Relaxed structures: Pm-3m VRh3(100) on Fm-3m Cu(100)

4 cells of VRh3(100) on 9 of Cu(100), with [001] along [011]; the film is strained by +0.4% and +0.4% in the plane and −0.3% along its normal. The learned potential PET-MAD placed the film on the substrate, for up to three pairs of terminations. DFT then relaxed up to 6 Å on each side of the interface, with the rest of the substrate held and the rest of the film rigid, and the same atoms of each slab alone.

The interface (63 Cu, 48 Rh and 16 V atoms), relaxed in r2SCAN+rVV10:
127
Lattice="7.5718 0 0 0 7.5718 0 0 0 40.32" pbc="T T F"
Cu 0 2.523 7.367
Cu 2.524 2.523 7.367
Cu 5.048 2.523 7.367
Cu 0 5.047 7.367
Cu 2.524 5.047 7.367
Cu 5.048 5.047 7.367
Cu 0 7.57 7.367
Cu 2.524 7.57 7.367
Cu 5.048 7.57 7.367
Cu 1.261 1.261 9.085
Cu 3.785 1.261 9.085
Cu 6.309 1.261 9.085
Cu 1.261 3.784 9.085
Cu 3.785 3.784 9.085
Cu 6.309 3.784 9.085
Cu 1.261 6.308 9.085
Cu 3.785 6.308 9.085
Cu 6.309 6.308 9.085
Cu 0.001 0.001 10.863
Cu 2.525 0.001 10.863
Cu 5.048 0.001 10.863
Cu 0.001 2.525 10.863
Cu 2.525 2.525 10.863
Cu 5.048 2.525 10.863
Cu 0.001 5.049 10.863
Cu 2.525 5.049 10.863
Cu 5.048 5.049 10.863
Cu 1.262 1.262 12.617
Cu 3.786 1.262 12.617
Cu 6.31 1.262 12.617
Cu 1.262 3.786 12.617
Cu 3.786 3.786 12.617
Cu 6.31 3.786 12.617
Cu 1.262 6.31 12.617
Cu 3.786 6.31 12.617
Cu 6.31 6.31 12.617
Cu 0 0 14.407
Cu 2.521 0 14.393
Cu 5.051 0 14.392
Cu 0 2.521 14.392
Cu 2.51 2.51 14.389
Cu 5.061 2.51 14.39
Cu 0 5.051 14.392
Cu 2.51 5.061 14.389
Cu 5.061 5.061 14.39
Cu 3.783 3.785 16.05
Cu 3.786 1.229 16.166
Cu 1.26 1.26 16.176
Cu 6.312 1.259 16.177
Cu 1.228 3.786 16.166
Cu 6.341 3.786 16.164
Cu 1.26 6.311 16.176
Cu 3.786 6.342 16.165
Cu 6.312 6.313 16.177
Cu 2.578 2.58 17.845
Cu 4.989 2.581 17.842
Cu 2.579 4.991 17.844
Cu 4.989 4.99 17.841
Cu 0.006 0 17.947
Cu 7.567 2.49 18.012
Cu 7.567 5.082 18.013
Cu 2.494 7.571 18.009
Cu 5.085 7.571 18.016
Rh 1.723 1.728 19.952
Rh 5.826 1.737 19.956
Rh 1.724 5.839 19.953
Rh 5.825 5.83 19.957
V 3.777 3.784 20.067
V 7.559 3.784 20.193
V 3.777 7.569 20.193
V 7.557 7.569 20.366
Rh 3.774 1.903 21.733
Rh 1.894 3.784 21.73
Rh 5.656 3.784 21.737
Rh 3.774 5.665 21.734
Rh 7.561 1.912 21.964
Rh 7.561 5.656 21.964
Rh 1.902 7.57 21.965
Rh 5.646 7.57 21.963
Rh 1.928 1.937 23.758
Rh 5.622 1.936 23.759
Rh 1.928 5.63 23.759
Rh 5.622 5.631 23.759
V 3.775 3.784 23.866
V 7.561 3.784 23.858
V 3.774 7.57 23.858
V 7.562 7.57 23.861
Rh 3.775 1.891 25.645
Rh 7.561 1.891 25.645
Rh 1.882 3.784 25.645
Rh 5.668 3.784 25.645
Rh 3.775 5.677 25.645
Rh 7.561 5.677 25.645
Rh 1.882 7.57 25.645
Rh 5.668 7.57 25.645
Rh 1.882 1.891 27.524
Rh 5.668 1.891 27.524
V 3.775 3.784 27.524
V 7.561 3.784 27.524
Rh 1.882 5.677 27.524
Rh 5.668 5.677 27.524
V 3.775 7.57 27.524
V 7.561 7.57 27.524
Rh 3.774 1.89 29.356
Rh 7.56 1.89 29.356
Rh 1.88 3.784 29.355
Rh 5.666 3.784 29.355
Rh 3.774 5.676 29.356
Rh 7.56 5.676 29.356
Rh 1.88 7.569 29.355
Rh 5.666 7.569 29.355
Rh 1.879 1.89 31.231
Rh 5.665 1.89 31.231
Rh 1.879 5.676 31.231
Rh 5.665 5.676 31.231
V 3.782 0 31.322
V 7.567 0 31.322
V 3.782 3.786 31.322
V 7.567 3.786 31.322
Rh 3.776 1.893 32.997
Rh 7.562 1.893 32.997
Rh 1.885 3.783 32.997
Rh 5.671 3.783 32.997
Rh 3.776 5.679 32.997
Rh 7.562 5.679 32.997
Rh 1.885 7.569 32.997
Rh 5.671 7.569 32.997

The strained slab of Pm-3m VRh3(100) alone (48 Rh and 16 V atoms), relaxed in r2SCAN+rVV10:
64
Lattice="7.5718 0 0 0 7.5718 0 0 0 26.88" pbc="T T F"
Rh 2.03 1.92 6.916
Rh 5.51 1.865 6.915
Rh 1.722 5.655 6.915
Rh 5.817 5.708 6.916
V 3.79 0.051 7.195
V 3.764 3.725 7.193
V 0.004 3.836 7.195
V 7.55 7.511 7.193
Rh 7.56 1.89 8.723
Rh 3.774 5.676 8.722
Rh 1.88 3.784 8.818
Rh 5.667 3.784 8.798
Rh 1.881 7.569 8.8
Rh 5.666 7.57 8.82
Rh 3.773 1.891 8.879
Rh 7.559 5.676 8.879
Rh 1.859 1.887 10.718
Rh 5.69 1.894 10.717
Rh 1.904 5.679 10.717
Rh 5.644 5.673 10.718
V 7.569 0.021 10.797
V 3.783 3.807 10.797
V 7.553 3.759 10.795
V 3.767 7.545 10.795
Rh 3.774 1.89 12.594
Rh 7.56 1.89 12.594
Rh 1.881 3.783 12.594
Rh 5.667 3.783 12.594
Rh 3.774 5.676 12.594
Rh 7.56 5.676 12.594
Rh 1.881 7.569 12.594
Rh 5.667 7.569 12.594
Rh 1.881 1.89 14.473
Rh 5.667 1.89 14.473
V 3.774 3.783 14.473
V 7.56 3.783 14.473
Rh 1.881 5.676 14.473
Rh 5.667 5.676 14.473
V 3.774 7.569 14.473
V 7.56 7.569 14.473
Rh 3.773 1.89 16.305
Rh 7.559 1.89 16.305
Rh 1.88 3.783 16.303
Rh 5.666 3.783 16.303
Rh 3.773 5.676 16.305
Rh 7.559 5.676 16.305
Rh 1.88 7.569 16.303
Rh 5.666 7.569 16.303
Rh 1.878 1.89 18.18
Rh 5.664 1.89 18.18
Rh 1.878 5.676 18.18
Rh 5.664 5.676 18.18
V 3.781 0 18.271
V 7.567 0 18.271
V 3.781 3.786 18.271
V 7.567 3.786 18.271
Rh 3.776 1.892 19.946
Rh 7.562 1.892 19.946
Rh 1.885 3.783 19.946
Rh 5.671 3.783 19.946
Rh 3.776 5.678 19.946
Rh 7.562 5.678 19.946
Rh 1.885 7.569 19.946
Rh 5.671 7.569 19.946

The interface (63 Cu, 48 Rh and 16 V atoms), relaxed in r2SCAN+rVV10:
127
Lattice="7.5718 0 0 0 7.5718 0 0 0 40.32" pbc="T T F"
Cu 0 2.523 7.307
Cu 2.524 2.523 7.307
Cu 5.048 2.523 7.307
Cu 0 5.047 7.307
Cu 2.524 5.047 7.307
Cu 5.048 5.047 7.307
Cu 0 7.57 7.307
Cu 2.524 7.57 7.307
Cu 5.048 7.57 7.307
Cu 1.261 1.261 9.025
Cu 3.785 1.261 9.025
Cu 6.309 1.261 9.025
Cu 1.261 3.784 9.025
Cu 3.785 3.784 9.025
Cu 6.309 3.784 9.025
Cu 1.261 6.308 9.025
Cu 3.785 6.308 9.025
Cu 6.309 6.308 9.025
Cu 0.001 0.001 10.803
Cu 2.525 0.001 10.803
Cu 5.048 0.001 10.803
Cu 0.001 2.525 10.803
Cu 2.525 2.525 10.803
Cu 5.048 2.525 10.803
Cu 0.001 5.049 10.803
Cu 2.525 5.049 10.803
Cu 5.048 5.049 10.803
Cu 1.262 1.262 12.557
Cu 3.786 1.262 12.557
Cu 6.31 1.262 12.557
Cu 1.262 3.786 12.557
Cu 3.786 3.786 12.557
Cu 6.31 3.786 12.557
Cu 1.262 6.31 12.557
Cu 3.786 6.31 12.557
Cu 6.31 6.31 12.557
Cu 2.523 0.003 14.331
Cu 0.003 2.529 14.338
Cu 2.524 2.52 14.331
Cu 5.046 2.528 14.337
Cu 2.524 5.048 14.342
Cu 5.054 5.048 14.344
Cu 7.569 5.048 14.345
Cu 0.003 7.566 14.338
Cu 5.046 7.567 14.337
Cu 6.308 1.262 16.047
Cu 1.294 1.261 16.123
Cu 3.752 1.262 16.126
Cu 1.251 3.772 16.101
Cu 3.8 3.769 16.093
Cu 6.313 3.819 16.146
Cu 1.25 6.322 16.101
Cu 3.799 6.325 16.094
Cu 6.313 6.277 16.147
Cu 2.537 5.046 17.728
Cu 5.071 0.035 17.811
Cu 7.544 0.039 17.811
Cu 5.073 2.49 17.811
Cu 7.544 2.483 17.81
Cu 2.52 2.591 17.961
Cu 0.104 5.047 18.007
Cu 4.96 5.048 17.976
Cu 2.52 7.5 17.96
Rh 6.276 1.258 19.891
Rh 0.616 3.187 20.046
Rh 4.352 3.19 20.032
Rh 0.616 6.899 20.046
Rh 4.353 6.897 20.032
Rh 2.481 1.257 20.071
Rh 2.479 5.043 20.117
Rh 6.274 5.043 20.095
V 6.27 3.128 21.674
V 2.485 3.165 21.739
V 2.486 6.921 21.738
V 6.27 6.957 21.674
Rh 0.563 1.257 21.793
Rh 4.407 1.257 21.785
Rh 0.598 5.043 21.869
Rh 4.37 5.043 21.861
Rh 2.485 1.257 23.694
Rh 6.269 1.257 23.707
Rh 0.588 3.142 23.718
Rh 4.381 3.142 23.714
Rh 2.485 5.043 23.738
Rh 6.269 5.043 23.729
Rh 0.588 6.944 23.718
Rh 4.381 6.944 23.714
Rh 0.592 1.257 25.546
Rh 4.377 1.257 25.546
V 2.485 3.15 25.546
V 6.27 3.15 25.546
Rh 0.592 5.043 25.546
Rh 4.377 5.043 25.546
V 2.485 6.936 25.546
V 6.27 6.936 25.546
Rh 2.485 1.257 27.424
Rh 6.27 1.257 27.424
Rh 0.592 3.15 27.424
Rh 4.377 3.15 27.424
Rh 2.485 5.043 27.424
Rh 6.27 5.043 27.424
Rh 0.592 6.936 27.424
Rh 4.377 6.936 27.424
V 2.484 3.15 29.221
V 6.27 3.15 29.221
V 2.484 6.936 29.221
V 6.27 6.936 29.221
Rh 0.591 1.256 29.296
Rh 4.376 1.256 29.296
Rh 0.591 5.042 29.296
Rh 4.376 5.042 29.296
Rh 2.482 1.254 31.191
Rh 6.268 1.254 31.191
Rh 0.589 3.149 31.19
Rh 4.375 3.149 31.19
Rh 2.482 5.04 31.191
Rh 6.268 5.04 31.191
Rh 0.589 6.935 31.19
Rh 4.375 6.935 31.19
V 2.488 3.15 32.863
V 6.274 3.15 32.863
V 2.488 6.936 32.863
V 6.274 6.936 32.863
Rh 0.588 1.254 33.074
Rh 4.374 1.254 33.074
Rh 0.588 5.04 33.074
Rh 4.374 5.04 33.074

The strained slab of Pm-3m VRh3(100) alone (48 Rh and 16 V atoms), relaxed in r2SCAN+rVV10:
64
Lattice="7.5718 0 0 0 7.5718 0 0 0 26.88" pbc="T T F"
Rh 2.488 1.255 6.912
Rh 6.274 1.255 6.912
Rh 0.595 3.148 6.912
Rh 4.381 3.148 6.912
Rh 2.488 5.041 6.912
Rh 6.274 5.041 6.912
Rh 0.595 6.934 6.912
Rh 4.381 6.934 6.912
V 2.489 3.148 8.578
V 6.275 3.148 8.578
V 2.489 6.934 8.578
V 6.275 6.934 8.578
Rh 0.595 1.255 8.691
Rh 4.38 1.255 8.691
Rh 0.595 5.041 8.691
Rh 4.38 5.041 8.691
Rh 2.488 1.255 10.568
Rh 6.274 1.255 10.568
Rh 0.594 3.148 10.568
Rh 4.38 3.148 10.568
Rh 2.488 5.041 10.568
Rh 6.274 5.041 10.568
Rh 0.594 6.934 10.568
Rh 4.38 6.934 10.568
Rh 0.595 1.255 12.412
Rh 4.381 1.255 12.412
V 2.488 3.148 12.412
V 6.274 3.148 12.412
Rh 0.595 5.041 12.412
Rh 4.381 5.041 12.412
V 2.488 6.934 12.412
V 6.274 6.934 12.412
Rh 2.488 1.255 14.29
Rh 6.274 1.255 14.29
Rh 0.595 3.148 14.29
Rh 4.381 3.148 14.29
Rh 2.488 5.041 14.29
Rh 6.274 5.041 14.29
Rh 0.595 6.934 14.29
Rh 4.381 6.934 14.29
V 2.487 3.148 16.087
V 6.273 3.148 16.087
V 2.487 6.934 16.087
V 6.273 6.934 16.087
Rh 0.594 1.254 16.162
Rh 4.38 1.254 16.162
Rh 0.594 5.04 16.162
Rh 4.38 5.04 16.162
Rh 2.486 1.252 18.057
Rh 6.272 1.252 18.057
Rh 0.592 3.147 18.056
Rh 4.378 3.147 18.056
Rh 2.486 5.038 18.057
Rh 6.272 5.038 18.057
Rh 0.592 6.932 18.056
Rh 4.378 6.932 18.056
V 2.491 3.148 19.729
V 6.277 3.148 19.729
V 2.491 6.934 19.729
V 6.277 6.934 19.729
Rh 0.591 1.252 19.939
Rh 4.377 1.252 19.939
Rh 0.591 5.038 19.939
Rh 4.377 5.038 19.939
